Relaxed structures from a DFT study of Mg on In's site at the intrinsic stacking fault on (111) in InSb (F-43m)

They can include metastable forms, forms that only their symmetry keeps from distorting, and reference structures, such as a clean host or a free molecule. Many lattices were held, and may come from another functional. Learned potentials proposed many of the starting structures, and made any amorphous part.

A periodic cell with the fault and a point defect at one site (59 In, 1 Mg and 60 Sb atoms, charge -1), relaxed in r2SCAN:
120
Lattice="13.928 -8.0413 0 0 16.0826 0 0 0 18.9736" pbc="T T T"
In 9.287 -0.001 -0.001
In 2.325 4.019 -0.002
In 4.642 8.045 -0.001
In 13.925 8.04 -0.001
Sb 6.962 -4.02 2.827
Sb 11.607 -4.02 2.827
Sb 4.642 0.005 2.839
Sb 9.286 -0.001 2.839
Sb 2.325 4.018 2.839
Sb 6.959 4.018 2.838
Sb 11.605 4.021 2.827
Sb -0.001 8.04 2.827
Sb 4.642 8.043 2.839
Sb 9.285 8.04 2.827
Sb 13.925 8.04 2.84
Sb 2.321 12.062 2.827
In 9.285 -5.361 3.775
In 2.323 -1.342 3.783
In 6.961 -1.341 3.783
In 11.608 -1.341 3.784
In -0.001 2.683 3.783
In 4.642 2.681 3.815
In 9.285 2.683 3.783
In 2.319 6.7 3.783
In 6.966 6.7 3.783
In 11.604 6.7 3.784
In -0.001 10.722 3.775
In 4.642 10.724 3.784
Sb 9.284 -5.361 6.618
Sb 2.322 -1.339 6.623
Sb 6.961 -1.339 6.623
Sb 11.609 -1.342 6.626
Sb 0.001 2.681 6.623
Sb 9.282 2.682 6.622
Sb 2.321 6.699 6.623
Sb 6.963 6.698 6.622
Sb 11.604 6.7 6.626
Sb -0.001 10.721 6.618
Sb 4.642 10.725 6.627
Sb 4.642 2.68 6.651
In 11.607 -6.698 7.574
In 4.641 -2.677 7.588
In 9.283 -2.68 7.573
In 2.309 1.334 7.61
In 6.976 1.333 7.611
In 11.604 1.343 7.573
In 0.002 5.359 7.588
In 4.642 5.375 7.61
In 9.283 5.36 7.588
In 2.32 9.38 7.574
In 6.965 9.379 7.574
In 0.002 13.401 7.574
Sb 4.642 -2.66 10.441
Sb 9.292 -2.687 10.427
Sb 11.615 1.336 10.427
Sb 2.353 1.359 10.438
Sb 6.928 1.36 10.439
Sb 4.642 5.323 10.438
Sb 0.017 5.35 10.441
Sb 9.267 5.35 10.44
Sb 13.919 5.355 10.428
Sb 2.317 9.392 10.428
Sb 6.964 9.392 10.428
Sb 11.595 9.378 10.428
In 9.283 -5.361 11.379
In 2.299 -1.307 11.355
In 6.984 -1.307 11.354
In 11.618 -1.349 11.368
In 0.017 2.644 11.354
In 9.266 2.644 11.354
Mg 4.638 2.682 11.373
In 13.925 2.682 11.378
In 2.36 6.703 11.354
In 6.923 6.703 11.355
In 11.592 6.693 11.368
In 4.64 10.736 11.368
Sb 9.285 -5.36 14.235
Sb 2.319 -1.324 14.221
Sb 6.965 -1.324 14.221
Sb 11.609 -1.341 14.227
Sb 0.013 2.672 14.221
Sb 4.642 2.68 14.187
Sb 9.272 2.672 14.22
Sb 2.336 6.695 14.221
Sb 6.949 6.694 14.221
Sb 11.605 6.701 14.228
Sb 0 10.722 14.235
Sb 4.643 10.725 14.227
In 11.617 -6.697 15.168
In 4.642 -2.669 15.157
In 9.278 -2.672 15.168
In 11.596 1.344 15.168
In 2.358 1.362 15.185
In 6.928 1.361 15.183
In 4.642 5.319 15.184
In 0.009 5.356 15.157
In 9.277 5.357 15.157
In 2.325 9.371 15.168
In 6.962 9.371 15.168
In 0.009 13.409 15.168
Sb 4.642 -2.673 18.009
Sb 9.286 -2.68 18.016
Sb 2.315 1.337 18.029
Sb 6.969 1.337 18.028
Sb 11.606 1.338 18.016
Sb 0.005 5.357 18.009
Sb 4.642 5.368 18.029
Sb 9.279 5.357 18.008
Sb 13.925 5.362 18.016
Sb 2.322 9.383 18.015
Sb 6.961 9.383 18.016
Sb 11.606 9.379 18.016
In 6.961 -4.017 18.958
In 11.61 -4.02 18.958
In 4.642 0.005 18.972
In 6.96 4.019 18.971
In 11.602 4.021 18.958
In 0.001 8.037 18.958
In 9.283 8.038 18.958
In 2.323 12.065 18.958

A periodic cell with the fault and a point defect at one site (59 In, 1 Mg and 60 Sb atoms, charge -1), relaxed in r2SCAN:
120
Lattice="13.928 -8.0413 0 0 16.0826 0 0 0 18.9736" pbc="T T T"
In 6.963 -4.02 0
In 0.003 0.002 0.012
In 4.64 0.002 0.013
In 9.284 0.001 -0.001
In 2.321 4.018 0.013
In 11.608 4.022 -0.001
In 0 8.041 -0.001
In 4.643 8.04 -0.001
In 9.286 8.042 -0.002
Sb 6.959 -4.016 2.839
Sb 11.602 -4.018 2.824
Sb 0.012 0.007 2.848
Sb 4.629 0.007 2.849
Sb 9.279 0.002 2.838
Sb 2.321 4.006 2.848
Sb 6.968 4.023 2.823
Sb 11.611 4.026 2.838
Sb 0.001 8.035 2.838
Sb 4.64 8.035 2.838
Sb 9.291 8.043 2.838
Sb 2.321 12.057 2.824
In 9.283 -5.355 3.78
In 13.909 -5.35 3.818
In 6.951 -1.332 3.791
In 11.601 -1.341 3.78
In 4.661 2.691 3.818
In 9.287 2.686 3.779
In 2.321 6.686 3.791
In 6.97 6.701 3.78
In 11.619 6.709 3.791
In 0.003 10.718 3.78
In 4.639 10.717 3.78
In 2.321 14.722 3.819
Sb 9.278 -5.357 6.623
Sb 2.32 -1.296 6.636
Sb 6.948 -1.331 6.634
Sb 11.6 -1.335 6.623
Sb 0.036 2.659 6.636
Sb 4.603 2.658 6.636
Sb 9.291 2.684 6.622
Sb 2.321 6.683 6.634
Sb 6.97 6.706 6.622
Sb 11.622 6.71 6.634
Sb -0.001 10.713 6.623
Sb 4.642 10.715 6.623
In 11.626 -6.668 7.547
In 13.909 -2.714 7.547
In 6.942 1.374 7.546
In 4.662 5.326 7.545
In 0.04 13.402 7.546
In 4.603 13.404 7.547
In 9.273 -2.673 7.563
Mg 2.317 1.342 7.58
In 11.605 1.341 7.567
In 9.297 5.368 7.562
In 2.321 9.368 7.562
In 6.963 9.382 7.567
Sb 11.619 -6.692 10.414
Sb 9.283 -2.68 10.422
Sb 13.925 -2.697 10.414
Sb 2.321 1.341 10.389
Sb 6.95 1.35 10.413
Sb 11.607 1.339 10.424
Sb 4.644 5.345 10.412
Sb 9.285 5.361 10.421
Sb 2.321 9.38 10.421
Sb 6.963 9.382 10.424
Sb 0.014 13.409 10.413
Sb 4.627 13.409 10.414
In 9.294 -5.366 11.367
In 2.32 -1.3 11.385
In 6.953 -1.335 11.355
In 11.614 -1.347 11.367
In 0.034 2.659 11.386
In 4.607 2.661 11.385
In 9.275 2.674 11.366
In 2.32 6.69 11.354
In 6.953 6.696 11.366
In 11.613 6.705 11.354
In 0 10.733 11.367
In 4.64 10.732 11.367
Sb 9.285 -5.36 14.227
Sb 13.925 -5.359 14.242
Sb 6.961 -1.338 14.217
Sb 11.607 -1.34 14.227
Sb 4.647 2.683 14.241
Sb 9.284 2.681 14.226
Sb 2.321 6.698 14.216
Sb 6.963 6.701 14.226
Sb 11.61 6.703 14.216
Sb 0 10.722 14.227
Sb 4.643 10.724 14.227
Sb 2.321 14.74 14.241
In 4.644 -2.678 15.181
In 9.281 -2.677 15.17
In 2.323 1.342 15.182
In 6.965 1.338 15.181
In 11.606 1.341 15.175
In 0.002 5.363 15.181
In 4.641 5.364 15.181
In 9.291 5.364 15.169
In 13.926 5.361 15.181
In 2.322 9.377 15.17
In 6.964 9.381 15.176
In 11.605 9.38 15.181
Sb 11.608 -6.703 18.024
Sb 4.644 -2.677 18.024
Sb 9.28 -2.678 18.015
Sb 2.322 1.341 18.027
Sb 6.962 1.338 18.024
Sb 11.606 1.34 18.021
Sb 0.003 5.361 18.024
Sb 4.639 5.361 18.024
Sb 9.29 5.364 18.014
Sb 13.926 5.364 18.024
Sb 2.321 9.377 18.014
Sb 6.964 9.382 18.021
In 11.602 -4.018 18.961
In 6.968 4.024 18.961
In 2.321 12.058 18.961

A periodic cell with the fault and a point defect at one site (59 In, 1 Mg and 60 Sb atoms, charge -1), relaxed in r2SCAN:
120
Lattice="13.928 -8.0413 0 0 16.0826 0 0 0 18.9736" pbc="T T T"
Sb 6.964 -4.02 2.827
Sb 11.61 -4.023 2.825
Sb 4.647 -0.003 2.836
Sb 9.285 -0.001 2.826
Sb 2.32 4.027 2.836
Sb 6.958 4.018 2.825
Sb 11.604 4.021 2.826
Sb -0.001 8.043 2.826
Sb 4.641 8.043 2.826
Sb 9.283 8.04 2.826
Sb 13.921 8.038 2.836
Sb 2.32 12.067 2.825
In 9.287 -5.36 3.772
In 2.32 -1.335 3.782
In 6.965 -1.341 3.781
In 11.607 -1.342 3.772
In 0.003 2.678 3.782
In 4.637 2.678 3.782
In 9.282 2.681 3.772
In 2.32 6.704 3.78
In 6.962 6.699 3.772
In 11.603 6.7 3.78
In 0 10.724 3.772
In 4.64 10.724 3.772
Sb 9.284 -5.36 6.618
Sb 2.32 -1.335 6.626
Sb 6.965 -1.342 6.623
Sb 11.606 -1.34 6.618
Sb 0.003 2.678 6.626
Sb 4.637 2.678 6.626
Sb 9.283 2.681 6.618
Sb 2.319 6.705 6.623
Sb 6.962 6.7 6.618
Sb 11.603 6.7 6.623
Sb -0.001 10.722 6.618
Sb 4.641 10.723 6.618
In 11.605 -6.7 7.576
In 4.641 -2.679 7.576
In 9.286 -2.681 7.578
In 2.321 1.341 7.607
In 6.963 1.34 7.576
In 11.605 1.341 7.572
In -0.001 5.36 7.576
In 4.641 5.361 7.575
In 9.283 5.361 7.578
In 2.321 9.384 7.578
In 6.963 9.381 7.572
In -0.001 13.402 7.575
Sb 11.607 -6.703 10.426
Sb 4.641 -2.678 10.427
Sb 9.284 -2.681 10.431
Sb 6.96 1.34 10.427
Sb 11.605 1.34 10.426
Sb 0 5.359 10.426
Sb 4.639 5.359 10.426
Sb 9.282 5.36 10.431
Sb 13.926 5.364 10.426
Sb 2.319 9.382 10.431
Sb 6.962 9.382 10.426
Sb 2.32 1.34 10.454
In 13.914 -5.355 11.416
In 6.961 -1.339 11.391
In 11.608 -1.342 11.382
In 4.651 2.687 11.417
In 9.281 2.676 11.382
In 13.924 2.685 11.382
In 2.319 6.7 11.391
In 6.958 6.701 11.382
In 11.603 6.701 11.391
In 4.641 10.725 11.382
In 9.286 10.718 11.382
In 2.319 14.728 11.417
Sb 2.32 -1.302 14.246
Sb 6.947 -1.331 14.244
Sb 11.598 -1.333 14.236
Sb 0.03 2.663 14.246
Sb 4.609 2.662 14.247
Sb 9.291 2.685 14.236
Sb 13.925 2.671 14.236
Sb 2.32 6.682 14.244
Sb 6.97 6.707 14.236
Sb 11.623 6.711 14.245
Sb 4.642 10.713 14.236
Sb 9.275 10.725 14.236
In 11.624 -6.667 15.156
In 9.271 -2.672 15.17
In 13.907 -2.712 15.156
Mg 2.318 1.342 15.168
In 11.604 1.342 15.179
In 6.944 1.374 15.156
In 4.662 5.328 15.155
In 9.299 5.37 15.17
In 2.321 9.366 15.17
In 6.962 9.382 15.179
In 0.039 13.401 15.156
In 4.604 13.402 15.156
Sb 11.618 -6.707 18.011
Sb 4.64 -2.666 18.011
Sb 9.287 -2.682 18.018
Sb 2.319 1.34 17.97
Sb 6.951 1.334 18.011
Sb 11.606 1.34 18.024
Sb 0.011 5.353 18.011
Sb 4.63 5.354 18.01
Sb 9.281 5.359 18.018
Sb 2.32 9.385 18.018
Sb 6.963 9.382 18.024
Sb -0.001 13.417 18.01
In 6.954 -4.012 18.955
In 11.615 -4.026 18.952
In 0.037 0.023 18.967
In 4.605 0.023 18.967
In 9.275 0.004 18.955
In 2.321 3.977 18.968
In 6.953 4.016 18.952
In 11.614 4.028 18.954
In 0.002 8.03 18.954
In 4.64 8.032 18.954
In 9.295 8.045 18.954
In 2.32 12.073 18.952

A periodic cell with the fault and a point defect at one site (59 In, 1 Mg and 60 Sb atoms, charge -1), relaxed in r2SCAN:
120
Lattice="13.928 -8.0413 0 0 16.0826 0 0 0 18.9736" pbc="T T T"
In 0.012 0.008 0.004
In 4.643 -0.02 0.032
In 9.273 0.008 0.005
In 2.304 4.031 0.031
In 6.983 4.032 0.032
In 4.643 8.028 0.005
Sb 11.6 -4.017 2.837
Sb 0.015 0.009 2.844
Sb 4.642 0.044 2.847
Sb 9.27 0.009 2.844
Sb 13.921 0.004 2.837
Sb 2.357 4 2.847
Sb 6.926 3.999 2.848
Sb 11.612 4.024 2.837
Sb 4.643 8.023 2.845
Sb 9.292 8.046 2.836
Sb 2.321 12.054 2.837
Sb 6.964 12.055 2.837
In 9.285 -5.36 3.775
In 2.361 -1.339 3.753
In 6.925 -1.338 3.754
In 11.593 -1.332 3.771
In 0.02 2.712 3.754
Mg 4.639 2.682 3.777
In 9.264 2.713 3.754
In 2.304 6.668 3.754
In 6.983 6.667 3.754
In 11.62 6.709 3.77
In -0.001 10.723 3.775
In 4.643 10.706 3.77
Sb 9.285 -5.36 6.62
Sb 2.323 -1.326 6.609
Sb 6.962 -1.326 6.61
Sb 11.608 -1.341 6.619
Sb 0.013 2.675 6.609
Sb 4.641 2.68 6.576
Sb 9.272 2.675 6.609
Sb 2.333 6.692 6.609
Sb 6.952 6.692 6.609
Sb 11.606 6.7 6.618
Sb 0.001 10.72 6.62
Sb 4.644 10.724 6.619
In 11.617 -6.695 7.558
In 4.642 -2.67 7.556
In 9.276 -2.673 7.558
In 11.596 1.346 7.559
In 2.358 1.361 7.574
In 6.928 1.362 7.574
In 4.643 5.318 7.574
In 0.009 5.356 7.556
In 9.277 5.357 7.556
In 2.324 9.37 7.558
In 6.964 9.369 7.558
In 0.011 13.408 7.557
Sb 11.607 -6.7 10.418
Sb 4.643 -2.681 10.418
Sb 9.282 -2.68 10.418
Sb 2.316 1.338 10.43
Sb 6.966 1.339 10.43
Sb 11.606 1.342 10.419
Sb 0 5.361 10.418
Sb 4.643 5.364 10.43
Sb 9.285 5.36 10.418
Sb 2.32 9.379 10.418
Sb 6.965 9.38 10.418
Sb 0.002 13.402 10.418
In 9.285 -5.361 11.374
In 13.926 -5.359 11.38
In 6.962 -1.34 11.38
In 11.604 -1.34 11.37
In 4.64 2.68 11.377
In 9.285 2.681 11.38
In 2.32 6.7 11.38
In 6.965 6.701 11.38
In 11.606 6.701 11.37
In 0 10.722 11.374
In 4.641 10.72 11.37
In 2.322 14.74 11.38
Sb 9.285 -5.36 14.231
Sb 2.323 -1.338 14.234
Sb 6.962 -1.338 14.235
Sb 11.602 -1.336 14.227
Sb 0.003 2.682 14.235
Sb 4.643 2.681 14.234
Sb 9.282 2.682 14.234
Sb 2.322 6.699 14.235
Sb 6.964 6.698 14.234
Sb 11.613 6.705 14.226
Sb 0 10.721 14.231
Sb 4.644 10.716 14.227
In 11.608 -6.698 15.183
In 9.283 -2.678 15.184
In 13.922 -2.677 15.178
In 2.325 1.343 15.196
In 6.961 1.342 15.196
In 11.604 1.344 15.184
In 4.643 5.358 15.196
In 9.293 5.365 15.178
In 2.322 9.379 15.184
In 6.966 9.378 15.184
In 0.004 13.403 15.183
In 4.642 13.396 15.178
Sb 11.612 -6.699 18.026
Sb 9.281 -2.676 18.026
Sb 13.923 -2.677 18.016
Sb 2.333 1.347 18.035
Sb 6.951 1.348 18.035
Sb 11.601 1.342 18.026
Sb 4.643 5.347 18.035
Sb 9.291 5.364 18.015
Sb 2.323 9.376 18.026
Sb 6.963 9.376 18.026
Sb 0.005 13.406 18.026
Sb 4.643 13.396 18.016
In 11.604 -4.015 18.97
In 13.922 0 18.971
In 11.61 4.026 18.97
In 9.291 8.041 18.97
In 2.325 12.058 18.97
In 6.961 12.057 18.971

A periodic cell with the fault and a point defect at one site (59 In, 1 Mg and 60 Sb atoms, charge -1), relaxed in r2SCAN:
120
Lattice="13.928 -8.0413 0 0 16.0826 0 0 0 18.9736" pbc="T T T"
Sb 6.965 -4.022 2.83
Sb 11.618 -4.029 2.821
Sb -0.001 0 2.785
Sb 4.629 -0.006 2.821
Sb 9.284 0 2.834
Sb 2.308 4.012 2.821
Sb 6.96 4.019 2.83
Sb 11.607 4.035 2.821
Sb -0.001 8.044 2.83
Sb 4.642 8.041 2.834
Sb 9.298 8.035 2.821
Sb 2.319 12.076 2.821
In 9.294 -5.366 3.763
In 11.608 -1.352 3.765
In 2.283 -1.319 3.78
In 6.952 -1.336 3.765
In -0.001 2.637 3.78
In 4.632 2.675 3.763
In 9.294 2.688 3.765
In 2.318 6.69 3.765
In 6.975 6.705 3.765
In 11.643 6.723 3.78
In -0.001 10.733 3.763
In 4.633 10.729 3.765
Sb 9.287 -5.363 6.613
Sb 2.325 -1.343 6.625
Sb 6.962 -1.343 6.614
Sb 11.608 -1.34 6.613
Sb -0.001 2.686 6.625
Sb 4.638 2.678 6.613
Sb 9.282 2.682 6.613
Sb 2.318 6.702 6.614
Sb 6.963 6.699 6.613
Sb 11.6 6.698 6.625
Sb -0.001 10.725 6.613
Sb 4.643 10.723 6.614
In 11.609 -6.703 7.575
In 4.643 -2.681 7.576
In 9.286 -2.681 7.564
In 2.318 1.339 7.575
In 6.962 1.339 7.564
In 11.605 1.342 7.564
In -0.001 5.362 7.576
In 4.64 5.36 7.564
In 9.283 5.36 7.576
In 2.321 9.383 7.564
In 6.964 9.38 7.564
In -0.001 13.405 7.575
Sb 11.606 -6.702 10.43
Sb 4.641 -2.681 10.431
Sb 9.283 -2.678 10.421
Sb 13.926 -2.681 10.431
Sb 2.319 1.339 10.431
Sb 6.964 1.34 10.421
Sb 11.604 1.339 10.421
Sb 4.642 5.362 10.421
Sb 9.284 5.361 10.431
Sb 13.926 5.362 10.43
Sb 2.321 9.38 10.421
Sb 6.961 9.381 10.421
In 9.28 -5.359 11.376
In 13.926 -5.361 11.395
In 6.962 -1.339 11.383
In 11.603 -1.341 11.383
In 4.643 2.682 11.376
In 9.284 2.679 11.383
In 13.926 2.677 11.376
In 2.321 6.7 11.384
In 6.962 6.702 11.383
In 11.605 6.701 11.395
In 4.64 10.72 11.383
In 2.319 14.742 11.395
Sb 9.279 -5.357 14.225
Sb 2.307 -1.332 14.246
Sb 6.958 -1.338 14.237
Sb 11.606 -1.346 14.237
Sb 0 2.666 14.246
Sb 4.648 2.684 14.226
Sb 9.29 2.685 14.237
Sb 2.32 6.695 14.237
Sb 6.969 6.704 14.237
Sb 11.619 6.709 14.245
Sb 0 10.716 14.225
Sb 4.637 10.726 14.237
In 11.588 -6.69 15.217
In 4.629 -2.672 15.189
In 9.279 -2.68 15.183
In 6.967 1.346 15.183
In 11.609 1.336 15.183
In 2.34 1.352 15.218
In -0.001 5.346 15.189
In 4.648 5.362 15.183
In 9.298 5.369 15.189
In 2.318 9.377 15.183
In 6.961 9.387 15.183
In 0 13.381 15.218
Sb 11.64 -6.722 18.035
Sb 4.627 -2.672 18.031
Sb 9.278 -2.675 18.025
Sb 2.283 1.319 18.036
Sb 6.969 1.344 18.025
Sb 11.605 1.333 18.025
Sb -0.001 5.343 18.032
Sb 4.648 5.365 18.025
Sb 9.299 5.369 18.031
Sb 2.32 9.374 18.025
Sb 6.956 9.385 18.025
Sb -0.001 13.444 18.036
In 11.588 -4.054 18.943
In 4.621 0.032 18.943
In 2.338 3.987 18.943
In 11.644 4.022 18.942
In 9.304 8.073 18.943
In 2.283 12.064 18.943
Mg 13.925 -8.039 18.96
In 6.95 -4.013 18.959
In 9.284 0.001 18.965
In 6.976 4.029 18.959
In -0.001 8.026 18.958
In 4.641 8.042 18.964
